Relaxed point defects in Rb2SiBeO4 (F-43m)

Each is one defect in a periodic cell, named by the atoms that it adds and removes. Nearby atoms may have rearranged, and its site needn't be the most stable one. Unless it was free, the lattice is the bulk crystal's, which may come from another functional.

One Rb vacancy (Be8O32Rb15Si8, charge -1), loosely relaxed in r2SCAN:
63
Lattice="-7.5503 0 7.5503 0 7.5503 7.5503 -7.5503 7.5503 0" pbc="T T T"
Rb -1.773 1.884 1.887
Rb -5.659 5.775 1.884
Rb -3.805 3.741 3.737
Rb -7.782 7.312 4.002
O -6.58 4.686 4.701
O -4.719 6.61 4.697
O -10.392 8.505 4.693
O -8.494 10.394 4.713
Rb -5.664 9.433 5.538
Be -5.642 5.66 5.652
Rb -1.886 5.662 5.664
Be -9.436 9.451 5.656
Rb -5.659 1.881 5.765
O -4.687 4.729 6.593
O -6.591 6.611 6.614
O -8.475 8.509 6.615
O -10.388 10.38 6.601
Rb -7.784 4.005 7.31
Rb -11.084 7.307 7.307
Si -3.77 3.775 7.54
Si -7.543 7.548 7.545
Si -3.769 11.316 7.548
Rb -3.803 7.579 7.572
Rb -7.519 11.296 7.577
O -10.389 4.699 8.505
O -8.473 6.623 8.511
O -14.156 8.47 8.494
O -6.597 8.488 8.477
O -12.276 10.398 8.466
O -4.695 10.368 8.492
O -10.372 12.252 8.479
O -8.506 14.164 8.47
Rb -5.659 5.551 9.434
Be -13.211 9.443 9.432
Rb -9.546 9.439 9.427
Be -5.659 9.434 9.43
Be -9.438 13.212 9.412
Be -9.436 5.664 9.451
O -8.497 4.725 10.398
O -10.39 6.61 10.379
O -12.242 8.513 10.389
O -4.73 8.486 10.391
O -14.17 10.393 10.377
O -6.611 10.386 10.36
O -8.471 12.265 10.361
O -10.408 14.167 10.352
Si -7.552 3.776 11.322
Si -3.781 7.545 11.32
Si -11.324 7.552 11.32
Rb -7.514 7.58 11.288
Si -7.544 11.32 11.31
Rb -11.091 11.554 11.549
O -8.479 10.357 12.234
O -10.369 8.459 12.275
O -14.168 12.265 12.265
O -12.281 14.164 12.26
Be -9.431 9.419 13.208
Be -13.229 13.207 13.212
O -8.472 8.496 14.154
O -10.393 10.361 14.159
O -12.292 12.241 14.175
O -14.169 14.149 14.158
Si -15.097 15.098 15.098
